Relaxed structures from a DFT study of interstitial Si at the Si core of the Frank partial of vacancy type in SiC (P63mc)

They can include metastable forms and reference structures, such as a clean host or a free molecule. Learned potentials proposed many of the starting structures, and made any amorphous part.

The defect in the perfect supercell (C384Si385), relaxed in r2SCAN:
769
Lattice="15.992 -20.1532 0 15.992 20.1532 0 0 0 12.3107" pbc="T T T"
Si 15.992 -15.13 0.002
C 15.991 -13.239 0
C 30.207 -0.617 0.026
Si 14.216 17.646 0.011
Si 17.081 17.721 1.301
C 1.087 -0.557 1.422
Si 15.1 -17.677 1.539
C 15.102 -15.769 1.542
Si 13.325 -15.13 1.537
Si 18.666 -15.122 1.537
C 13.327 -13.238 1.537
C 18.66 -13.233 1.538
Si 11.55 -12.603 1.537
Si 16.881 -12.606 1.538
C 11.551 -10.707 1.537
C 16.88 -10.71 1.537
C 22.209 -10.702 1.536
Si 7.998 -10.078 1.537
Si 13.328 -10.085 1.537
Si 18.655 -10.084 1.537
C 8.001 -8.191 1.537
C 13.329 -8.196 1.537
C 18.654 -8.195 1.537
C 23.979 -8.192 1.536
Si 9.779 -7.561 1.537
Si 15.105 -7.564 1.537
Si 20.428 -7.562 1.536
Si 25.754 -7.563 1.535
C 9.786 -5.667 1.536
C 15.107 -5.669 1.537
C 20.427 -5.667 1.537
C 25.747 -5.667 1.534
Si 8.012 -5.041 1.536
Si 13.333 -5.044 1.537
Si 18.652 -5.043 1.537
Si 23.97 -5.042 1.534
C 8.027 -3.152 1.535
C 13.336 -3.155 1.537
C 18.65 -3.154 1.537
C 23.96 -3.152 1.532
C 29.192 -3.208 1.458
C 2.794 -3.147 1.49
Si 6.258 -2.517 1.532
Si 11.564 -2.522 1.537
Si 16.877 -2.522 1.537
Si 22.187 -2.521 1.535
Si 27.433 -2.519 1.485
C 6.26 -0.621 1.531
C 11.564 -0.626 1.537
C 16.876 -0.626 1.537
C 22.183 -0.626 1.534
C 27.411 -0.624 1.484
Si 2.803 0.039 1.489
Si 8.028 0.002 1.534
Si 13.336 -0.001 1.537
Si 18.649 -0.001 1.536
Si 23.954 -0.001 1.53
Si 29.172 0.015 1.475
C 2.716 1.915 1.531
C 8.019 1.891 1.535
C 13.335 1.888 1.537
C 18.653 1.889 1.537
C 23.972 1.888 1.534
C 29.289 1.891 1.527
Si 4.482 2.539 1.536
Si 9.791 2.521 1.536
Si 15.108 2.52 1.537
Si 20.428 2.521 1.536
Si 25.749 2.519 1.533
C 4.461 4.426 1.537
C 9.784 4.415 1.536
C 15.108 4.415 1.537
C 20.431 4.416 1.537
C 25.758 4.413 1.536
Si 8.008 5.04 1.536
Si 13.332 5.038 1.536
Si 18.657 5.041 1.537
Si 23.982 5.038 1.536
C 8 6.927 1.536
C 13.328 6.926 1.536
C 18.657 6.93 1.537
C 23.986 6.927 1.536
Si 6.223 7.558 1.535
Si 11.55 7.554 1.536
Si 16.881 7.56 1.537
Si 22.21 7.559 1.536
C 11.544 9.446 1.536
C 16.88 9.455 1.537
C 22.212 9.454 1.536
Si 7.992 10.073 1.536
Si 13.32 10.066 1.535
Si 18.657 10.082 1.537
C 13.31 11.951 1.533
C 18.657 11.974 1.538
Si 15.086 12.571 1.519
Si 20.441 12.599 1.537
C 15.062 14.454 1.502
C 20.447 14.491 1.537
Si 13.278 15.073 1.512
Si 18.673 15.128 1.528
C 16.004 -18.349 3.075
Si 17.796 -17.649 3.075
C 17.772 -15.753 3.075
Si 15.991 -15.134 3.075
C 10.659 -13.23 3.075
C 15.992 -13.242 3.075
C 21.329 -13.222 3.075
Si 14.216 -12.607 3.075
Si 19.549 -12.6 3.075
C 8.886 -10.703 3.075
C 14.216 -10.711 3.075
C 19.545 -10.706 3.075
Si 10.664 -10.083 3.075
Si 15.992 -10.086 3.075
Si 21.32 -10.08 3.075
C 10.666 -8.194 3.075
C 15.992 -8.197 3.075
C 21.317 -8.192 3.075
Si 7.114 -7.558 3.075
Si 12.442 -7.564 3.075
Si 17.766 -7.564 3.075
Si 23.091 -7.561 3.075
C 7.122 -5.664 3.075
C 12.446 -5.669 3.075
C 17.767 -5.669 3.075
C 23.087 -5.666 3.075
Si 5.348 -5.035 3.075
Si 10.673 -5.043 3.075
Si 15.992 -5.044 3.075
Si 21.311 -5.042 3.075
Si 26.628 -5.043 3.075
C 10.68 -3.154 3.075
C 15.993 -3.154 3.075
C 21.306 -3.153 3.075
C 5.374 -3.147 3.075
C 26.612 -3.148 3.075
Si 3.607 -2.501 3.075
Si 8.909 -2.52 3.075
Si 14.22 -2.522 3.075
Si 19.533 -2.521 3.075
Si 24.834 -2.518 3.075
Si 29.665 -2.522 3.076
C 29.672 -0.71 3.075
C 3.616 -0.605 3.075
C 8.909 -0.625 3.075
C 14.22 -0.627 3.075
C 19.532 -0.626 3.075
C 24.825 -0.626 3.075
Si 0.327 -0.084 3.077
Si 5.385 0.006 3.075
Si 10.68 -0.001 3.075
Si 15.993 -0.001 3.075
Si 21.304 0 3.075
Si 26.593 -0.006 3.075
C 5.365 1.897 3.075
C 10.677 1.889 3.075
C 15.994 1.888 3.075
C 21.313 1.889 3.075
C 26.631 1.884 3.075
Si 7.135 2.525 3.075
Si 12.449 2.52 3.075
Si 17.768 2.521 3.075
Si 23.088 2.52 3.075
Si 28.409 2.515 3.075
C 7.123 4.418 3.075
C 12.446 4.414 3.075
C 17.77 4.416 3.075
C 23.094 4.415 3.075
C 28.421 4.408 3.075
Si 5.347 5.047 3.075
Si 10.669 5.037 3.075
Si 15.994 5.039 3.075
Si 21.319 5.04 3.075
Si 26.647 5.035 3.075
C 10.663 6.925 3.075
C 15.993 6.928 3.075
C 21.321 6.929 3.075
Si 8.886 7.556 3.075
Si 14.216 7.557 3.075
Si 19.545 7.561 3.075
Si 24.875 7.556 3.075
C 8.88 9.45 3.075
C 14.213 9.451 3.075
C 19.546 9.457 3.075
Si 10.655 10.07 3.075
Si 15.99 10.077 3.075
Si 21.325 10.078 3.075
C 10.649 11.958 3.075
C 15.983 11.971 3.075
C 21.327 11.965 3.075
Si 12.424 12.58 3.075
Si 17.768 12.604 3.075
C 12.414 14.475 3.075
C 17.758 14.521 3.075
Si 15.913 14.987 3.075
Si 15.946 17.24 3.075
C 15.036 18.852 3.089
Si 15.1 -17.677 4.611
C 15.102 -15.769 4.608
Si 13.325 -15.13 4.613
Si 18.666 -15.122 4.614
C 13.327 -13.238 4.614
C 18.66 -13.233 4.613
Si 11.55 -12.603 4.614
Si 16.881 -12.606 4.613
C 11.551 -10.707 4.614
C 16.88 -10.71 4.614
C 22.209 -10.702 4.615
Si 7.998 -10.078 4.614
Si 13.328 -10.085 4.614
Si 18.655 -10.084 4.614
C 8.001 -8.191 4.614
C 13.329 -8.196 4.614
C 18.654 -8.195 4.614
C 23.979 -8.192 4.615
Si 9.779 -7.561 4.614
Si 15.105 -7.564 4.614
Si 20.428 -7.562 4.614
Si 25.754 -7.563 4.615
C 9.786 -5.667 4.614
C 15.107 -5.669 4.614
C 20.427 -5.667 4.614
C 25.747 -5.667 4.617
Si 8.012 -5.041 4.614
Si 13.333 -5.044 4.614
Si 18.652 -5.043 4.614
Si 23.97 -5.042 4.617
C 8.027 -3.152 4.615
C 13.336 -3.155 4.614
C 18.65 -3.154 4.614
C 23.96 -3.152 4.619
Si 6.258 -2.517 4.619
Si 11.564 -2.522 4.614
Si 16.877 -2.522 4.614
Si 22.187 -2.521 4.616
C 6.26 -0.621 4.62
C 11.564 -0.626 4.614
C 16.876 -0.626 4.614
C 22.183 -0.626 4.617
Si 8.028 0.002 4.616
Si 13.336 -0.001 4.614
Si 18.649 -0.001 4.614
Si 23.954 -0.001 4.621
C 2.716 1.915 4.62
C 8.019 1.891 4.616
C 13.335 1.888 4.614
C 18.653 1.889 4.614
C 23.972 1.888 4.617
C 29.289 1.891 4.623
Si 4.482 2.539 4.615
Si 9.791 2.521 4.615
Si 15.108 2.52 4.614
Si 20.428 2.521 4.614
Si 25.749 2.519 4.618
C 4.461 4.426 4.614
C 9.784 4.415 4.615
C 15.108 4.415 4.614
C 20.431 4.416 4.614
C 25.758 4.413 4.615
Si 8.008 5.04 4.615
Si 13.332 5.038 4.614
Si 18.657 5.041 4.614
Si 23.982 5.038 4.615
C 8 6.927 4.615
C 13.328 6.926 4.614
C 18.657 6.93 4.614
C 23.986 6.927 4.614
Si 6.223 7.558 4.615
Si 11.55 7.554 4.614
Si 16.881 7.56 4.614
Si 22.21 7.559 4.614
C 11.544 9.446 4.614
C 16.88 9.455 4.614
C 22.212 9.454 4.614
Si 7.992 10.073 4.615
Si 13.32 10.066 4.615
Si 18.657 10.082 4.613
C 13.31 11.951 4.618
C 18.657 11.974 4.613
Si 15.086 12.571 4.632
Si 20.441 12.599 4.614
C 15.061 14.454 4.649
C 20.447 14.491 4.613
Si 13.278 15.072 4.639
Si 18.673 15.129 4.622
C 29.19 -3.209 4.693
C 2.794 -3.147 4.661
Si 27.432 -2.519 4.666
C 1.09 -0.556 4.73
C 27.41 -0.624 4.667
Si 2.805 0.04 4.662
Si 29.17 0.015 4.675
Si 17.082 17.722 4.849
Si 15.992 -15.13 6.149
C 30.206 -0.616 6.125
Si 14.216 17.647 6.138
C 15.997 -18.256 6.159
Si 17.784 -17.632 6.153
C 17.775 -15.741 6.153
C 10.659 -13.228 6.153
C 15.991 -13.239 6.15
C 21.327 -13.225 6.154
Si 14.215 -12.604 6.152
Si 19.548 -12.6 6.153
C 8.885 -10.702 6.153
C 14.215 -10.709 6.152
C 19.544 -10.706 6.153
Si 10.663 -10.082 6.153
Si 15.991 -10.085 6.152
Si 21.319 -10.081 6.153
C 10.666 -8.193 6.153
C 15.991 -8.196 6.152
C 21.316 -8.193 6.153
Si 7.115 -7.559 6.153
Si 12.443 -7.563 6.153
Si 17.766 -7.564 6.153
Si 23.09 -7.562 6.154
C 7.124 -5.666 6.154
C 12.447 -5.668 6.153
C 17.766 -5.669 6.152
C 23.085 -5.667 6.155
Si 5.352 -5.039 6.155
Si 10.673 -5.043 6.153
Si 15.992 -5.044 6.152
Si 21.31 -5.043 6.154
Si 26.623 -5.05 6.166
C 5.398 -3.153 6.173
C 10.681 -3.154 6.153
C 15.992 -3.155 6.152
C 21.305 -3.154 6.155
C 26.587 -3.163 6.188
Si 3.646 -2.512 6.187
Si 8.91 -2.52 6.155
Si 14.221 -2.522 6.152
Si 19.532 -2.521 6.154
Si 24.826 -2.52 6.172
C 3.647 -0.618 6.193
C 8.911 -0.625 6.155
C 14.22 -0.627 6.152
C 19.53 -0.626 6.154
C 24.816 -0.626 6.175
Si 0.028 0.021 6.153
Si 5.396 0.008 6.173
Si 10.682 -0.001 6.154
Si 15.992 -0.001 6.152
Si 21.303 0 6.156
Si 26.579 0.007 6.187
C 5.362 1.897 6.157
C 10.677 1.889 6.154
C 15.994 1.888 6.152
C 21.312 1.889 6.154
C 26.63 1.895 6.164
Si 7.133 2.525 6.156
Si 12.45 2.52 6.153
Si 17.768 2.521 6.153
Si 23.087 2.521 6.155
Si 28.412 2.525 6.162
C 7.121 4.418 6.154
C 12.446 4.414 6.153
C 17.77 4.416 6.153
C 23.093 4.416 6.154
C 28.422 4.416 6.157
Si 5.343 5.042 6.155
Si 10.67 5.038 6.154
Si 15.995 5.04 6.153
Si 21.319 5.041 6.153
Si 26.646 5.038 6.155
C 10.664 6.925 6.154
C 15.993 6.928 6.153
C 21.321 6.93 6.153
Si 8.886 7.556 6.154
Si 14.216 7.556 6.154
Si 19.545 7.562 6.153
Si 24.875 7.557 6.153
C 8.88 9.449 6.154
C 14.214 9.45 6.154
C 19.546 9.457 6.152
Si 10.655 10.07 6.154
Si 15.993 10.072 6.156
Si 21.324 10.079 6.153
C 10.648 11.956 6.155
C 15.993 11.958 6.159
C 21.327 11.967 6.153
Si 12.422 12.581 6.163
Si 17.768 12.602 6.153
C 12.405 14.468 6.173
C 17.77 14.5 6.152
Si 15.99 15.122 6.159
C 16 17.014 6.217
Si 15.101 -17.632 7.693
C 15.101 -15.74 7.692
Si 13.323 -15.117 7.693
Si 18.663 -15.118 7.692
C 13.326 -13.23 7.692
C 18.659 -13.231 7.691
Si 11.549 -12.598 7.692
Si 16.88 -12.604 7.69
C 11.55 -10.705 7.692
C 16.879 -10.709 7.691
C 22.208 -10.703 7.693
Si 7.998 -10.078 7.692
Si 13.328 -10.083 7.691
Si 18.655 -10.084 7.691
C 8.001 -8.19 7.692
C 13.329 -8.195 7.691
C 18.653 -8.195 7.692
C 23.978 -8.194 7.693
Si 9.78 -7.561 7.692
Si 15.105 -7.564 7.692
Si 20.427 -7.563 7.692
Si 25.752 -7.565 7.695
C 9.787 -5.667 7.692
C 15.107 -5.669 7.691
C 20.424 -5.668 7.691
C 25.741 -5.673 7.7
Si 8.014 -5.041 7.693
Si 13.334 -5.044 7.691
Si 18.65 -5.043 7.691
Si 23.966 -5.045 7.697
C 8.034 -3.153 7.698
C 13.338 -3.155 7.691
C 18.647 -3.154 7.691
C 23.951 -3.157 7.703
C 2.689 -3.14 7.697
C 29.308 -3.146 7.685
Si 6.268 -2.517 7.703
Si 11.568 -2.522 7.691
Si 16.875 -2.522 7.691
Si 22.182 -2.521 7.698
Si 27.522 -2.521 7.697
C 0.903 -0.618 7.7
C 6.27 -0.622 7.705
C 11.568 -0.626 7.691
C 16.874 -0.626 7.691
C 22.179 -0.625 7.699
C 27.524 -0.625 7.693
Si 2.694 0.001 7.696
Si 8.034 0.002 7.698
Si 13.338 -0.001 7.691
Si 18.645 0 7.691
Si 23.949 0.002 7.704
Si 29.313 -0.003 7.687
C 2.68 1.889 7.692
C 8.019 1.891 7.694
C 13.336 1.888 7.692
C 18.652 1.889 7.691
C 23.97 1.891 7.697
C 29.313 1.887 7.692
Si 4.46 2.521 7.692
Si 9.791 2.521 7.693
Si 15.109 2.52 7.692
Si 20.425 2.522 7.692
Si 25.747 2.525 7.698
C 4.451 4.415 7.691
C 9.784 4.415 7.693
C 15.108 4.415 7.692
C 20.431 4.417 7.692
C 25.756 4.418 7.695
Si 8.006 5.039 7.693
Si 13.332 5.038 7.692
Si 18.656 5.041 7.692
Si 23.981 5.041 7.693
C 8 6.927 7.693
C 13.329 6.926 7.692
C 18.657 6.93 7.692
C 23.985 6.929 7.692
Si 6.221 7.557 7.693
Si 11.552 7.556 7.692
Si 16.881 7.559 7.693
Si 22.209 7.561 7.692
C 11.549 9.45 7.692
C 16.882 9.452 7.693
C 22.212 9.455 7.692
Si 7.992 10.072 7.692
Si 13.326 10.072 7.693
Si 18.658 10.081 7.692
C 13.323 11.959 7.695
C 18.659 11.971 7.691
Si 15.099 12.596 7.693
Si 20.438 12.6 7.692
C 15.096 14.491 7.693
C 20.443 14.495 7.691
Si 13.315 15.115 7.693
Si 18.666 15.123 7.693
Si 16.889 17.641 7.726
C 15.994 -18.261 9.231
Si 17.776 -17.635 9.231
C 17.772 -15.741 9.231
Si 15.993 -15.119 9.231
C 10.66 -13.227 9.231
C 15.992 -13.232 9.231
C 21.325 -13.228 9.231
Si 14.215 -12.6 9.231
Si 19.547 -12.6 9.231
C 8.885 -10.702 9.231
C 14.215 -10.706 9.231
C 19.543 -10.706 9.231
Si 10.663 -10.081 9.231
Si 15.992 -10.085 9.231
Si 21.318 -10.081 9.231
C 10.666 -8.193 9.231
C 15.992 -8.196 9.231
C 21.314 -8.194 9.231
Si 7.114 -7.557 9.231
Si 12.443 -7.563 9.231
Si 17.766 -7.564 9.231
Si 23.087 -7.564 9.231
C 7.12 -5.663 9.231
C 12.448 -5.669 9.231
C 17.766 -5.669 9.231
C 23.079 -5.671 9.231
Si 5.345 -5.035 9.231
Si 10.676 -5.043 9.231
Si 15.992 -5.044 9.231
Si 21.306 -5.044 9.231
Si 26.637 -5.043 9.231
C 10.688 -3.155 9.231
C 15.992 -3.155 9.231
C 21.296 -3.156 9.231
C 26.633 -3.154 9.231
C 5.361 -3.146 9.231
Si 3.583 -2.513 9.23
Si 8.921 -2.52 9.231
Si 14.221 -2.522 9.231
Si 19.527 -2.521 9.231
Si 24.852 -2.521 9.231
C 3.583 -0.621 9.231
C 8.922 -0.625 9.231
C 14.22 -0.627 9.231
C 19.524 -0.626 9.231
C 24.855 -0.625 9.231
C 30.207 -0.624 9.23
Si 0.007 0.005 9.23
Si 5.363 0.001 9.231
Si 10.688 0 9.231
Si 15.992 -0.001 9.231
Si 21.294 0.001 9.231
Si 26.638 -0.001 9.231
C 5.349 1.89 9.231
C 10.679 1.889 9.231
C 15.994 1.888 9.231
C 21.308 1.891 9.231
C 26.641 1.889 9.231
Si 7.126 2.521 9.231
Si 12.451 2.52 9.231
Si 17.767 2.521 9.231
Si 23.083 2.525 9.231
Si 28.422 2.516 9.231
C 7.117 4.415 9.231
C 12.447 4.415 9.231
C 17.77 4.416 9.231
C 23.091 4.418 9.231
C 28.425 4.412 9.231
Si 5.339 5.037 9.231
Si 10.67 5.038 9.231
Si 15.995 5.039 9.231
Si 21.317 5.042 9.231
Si 26.648 5.039 9.231
C 10.665 6.926 9.231
C 15.993 6.927 9.231
C 21.32 6.93 9.231
Si 8.887 7.557 9.231
Si 14.217 7.557 9.231
Si 19.545 7.562 9.231
Si 24.875 7.558 9.231
C 8.883 9.45 9.231
C 14.216 9.45 9.231
C 19.546 9.457 9.231
Si 10.659 10.073 9.231
Si 15.992 10.077 9.231
Si 21.324 10.08 9.231
C 10.655 11.96 9.231
C 15.991 11.967 9.231
C 21.326 11.968 9.231
Si 12.431 12.594 9.231
Si 17.77 12.602 9.231
C 12.427 14.49 9.23
C 17.771 14.498 9.231
Si 15.989 15.116 9.23
C 15.992 17.002 9.23
Si 14.21 17.633 9.23
Si 16.889 17.641 10.734
Si 15.101 -17.632 10.768
C 15.101 -15.74 10.769
Si 13.323 -15.117 10.768
Si 18.663 -15.118 10.769
C 13.326 -13.23 10.769
C 18.659 -13.231 10.77
Si 11.549 -12.598 10.77
Si 16.88 -12.604 10.771
C 11.55 -10.705 10.77
C 16.879 -10.709 10.77
C 22.208 -10.703 10.769
Si 7.998 -10.078 10.769
Si 13.328 -10.083 10.77
Si 18.655 -10.084 10.77
C 8.001 -8.19 10.769
C 13.329 -8.195 10.77
C 18.653 -8.195 10.77
C 23.978 -8.194 10.768
Si 9.78 -7.561 10.769
Si 15.105 -7.564 10.77
Si 20.427 -7.563 10.77
Si 25.752 -7.565 10.766
C 9.787 -5.667 10.769
C 15.107 -5.669 10.77
C 20.424 -5.668 10.77
C 25.741 -5.673 10.762
Si 8.014 -5.041 10.768
Si 13.334 -5.044 10.77
Si 18.65 -5.043 10.77
Si 23.966 -5.045 10.764
C 8.034 -3.153 10.763
C 13.338 -3.155 10.77
C 18.647 -3.154 10.77
C 23.952 -3.157 10.758
C 2.689 -3.14 10.764
C 29.308 -3.146 10.775
Si 6.268 -2.517 10.758
Si 11.568 -2.522 10.77
Si 16.875 -2.522 10.77
Si 22.182 -2.521 10.763
Si 27.522 -2.521 10.765
C 0.903 -0.618 10.761
C 6.27 -0.622 10.756
C 11.568 -0.626 10.77
C 16.874 -0.626 10.77
C 22.179 -0.625 10.762
C 27.525 -0.625 10.769
Si 2.694 0.001 10.765
Si 8.034 0.002 10.763
Si 13.338 -0.001 10.77
Si 18.645 0 10.77
Si 23.95 0.002 10.758
Si 29.313 -0.003 10.774
C 2.68 1.889 10.769
C 8.019 1.891 10.767
C 13.336 1.888 10.77
C 18.652 1.889 10.77
C 23.97 1.891 10.765
C 29.313 1.887 10.769
Si 4.46 2.521 10.769
Si 9.791 2.521 10.768
Si 15.109 2.52 10.77
Si 20.425 2.522 10.77
Si 25.747 2.525 10.764
C 4.451 4.415 10.77
C 9.784 4.415 10.769
C 15.108 4.415 10.77
C 20.431 4.417 10.77
C 25.756 4.418 10.767
Si 8.006 5.039 10.768
Si 13.332 5.038 10.769
Si 18.656 5.041 10.77
Si 23.981 5.041 10.769
C 8 6.927 10.768
C 13.329 6.926 10.769
C 18.657 6.93 10.77
C 23.985 6.929 10.77
Si 6.221 7.557 10.768
Si 11.552 7.556 10.769
Si 16.881 7.559 10.769
Si 22.209 7.561 10.77
C 11.549 9.45 10.769
C 16.882 9.452 10.768
C 22.212 9.455 10.769
Si 7.992 10.072 10.769
Si 13.326 10.072 10.768
Si 18.658 10.081 10.77
C 13.323 11.959 10.767
C 18.659 11.971 10.77
Si 15.099 12.596 10.768
Si 20.438 12.6 10.77
C 15.097 14.491 10.768
C 20.443 14.495 10.77
Si 13.315 15.115 10.768
Si 18.666 15.123 10.768
C 16 17.014 12.243
C 15.997 -18.256 12.302
Si 17.784 -17.632 12.309
C 17.775 -15.741 12.308
C 10.659 -13.228 12.308
C 21.327 -13.225 12.307
Si 14.215 -12.604 12.309
Si 19.548 -12.6 12.309
C 8.885 -10.702 12.308
C 14.215 -10.709 12.309
C 19.544 -10.706 12.309
Si 10.663 -10.082 12.309
Si 15.991 -10.085 12.309
Si 21.319 -10.081 12.308
C 10.666 -8.193 12.309
C 15.991 -8.196 12.309
C 21.316 -8.193 12.308
Si 7.115 -7.559 12.308
Si 12.443 -7.563 12.309
Si 17.766 -7.564 12.309
Si 23.09 -7.562 12.308
C 7.124 -5.666 12.307
C 12.447 -5.668 12.308
C 17.766 -5.669 12.309
C 23.085 -5.667 12.307
Si 5.352 -5.039 12.306
Si 10.673 -5.043 12.308
Si 15.992 -5.044 12.309
Si 21.31 -5.043 12.307
Si 26.623 -5.05 12.295
C 5.397 -3.153 12.289
C 10.681 -3.154 12.308
C 15.992 -3.155 12.309
C 21.305 -3.154 12.306
C 26.587 -3.163 12.274
Si 3.645 -2.512 12.274
Si 8.91 -2.52 12.306
Si 14.221 -2.522 12.309
Si 19.532 -2.521 12.308
Si 24.826 -2.52 12.289
C 3.646 -0.618 12.269
C 8.911 -0.625 12.306
C 14.22 -0.627 12.309
C 19.53 -0.626 12.307
C 24.816 -0.626 12.287
Si 0.028 0.021 12.308
Si 5.396 0.008 12.289
Si 10.682 -0.001 12.308
Si 15.992 -0.001 12.309
Si 21.303 0 12.305
Si 26.579 0.007 12.274
C 5.362 1.896 12.304
C 10.677 1.889 12.307
C 15.994 1.888 12.309
C 21.312 1.889 12.307
C 26.63 1.895 12.298
Si 7.133 2.525 12.305
Si 12.45 2.52 12.308
Si 17.768 2.521 12.309
Si 23.087 2.521 12.306
Si 28.413 2.525 12.299
C 7.121 4.418 12.307
C 12.446 4.414 12.308
C 17.77 4.416 12.309
C 23.093 4.416 12.308
C 28.422 4.416 12.304
Si 5.343 5.042 12.306
Si 10.67 5.038 12.307
Si 15.995 5.04 12.309
Si 21.319 5.041 12.308
Si 26.646 5.038 12.307
C 10.664 6.925 12.307
C 15.993 6.928 12.308
C 21.321 6.93 12.308
Si 8.886 7.556 12.307
Si 14.216 7.556 12.308
Si 19.545 7.562 12.309
Si 24.875 7.557 12.309
C 8.88 9.449 12.308
C 14.214 9.45 12.308
C 19.546 9.458 12.309
Si 10.655 10.07 12.307
Si 15.993 10.072 12.305
Si 21.324 10.079 12.308
C 10.648 11.956 12.306
C 15.993 11.958 12.302
C 21.327 11.967 12.308
Si 12.422 12.581 12.298
Si 17.768 12.602 12.308
C 12.405 14.468 12.288
C 17.77 14.5 12.309
Si 15.99 15.122 12.302
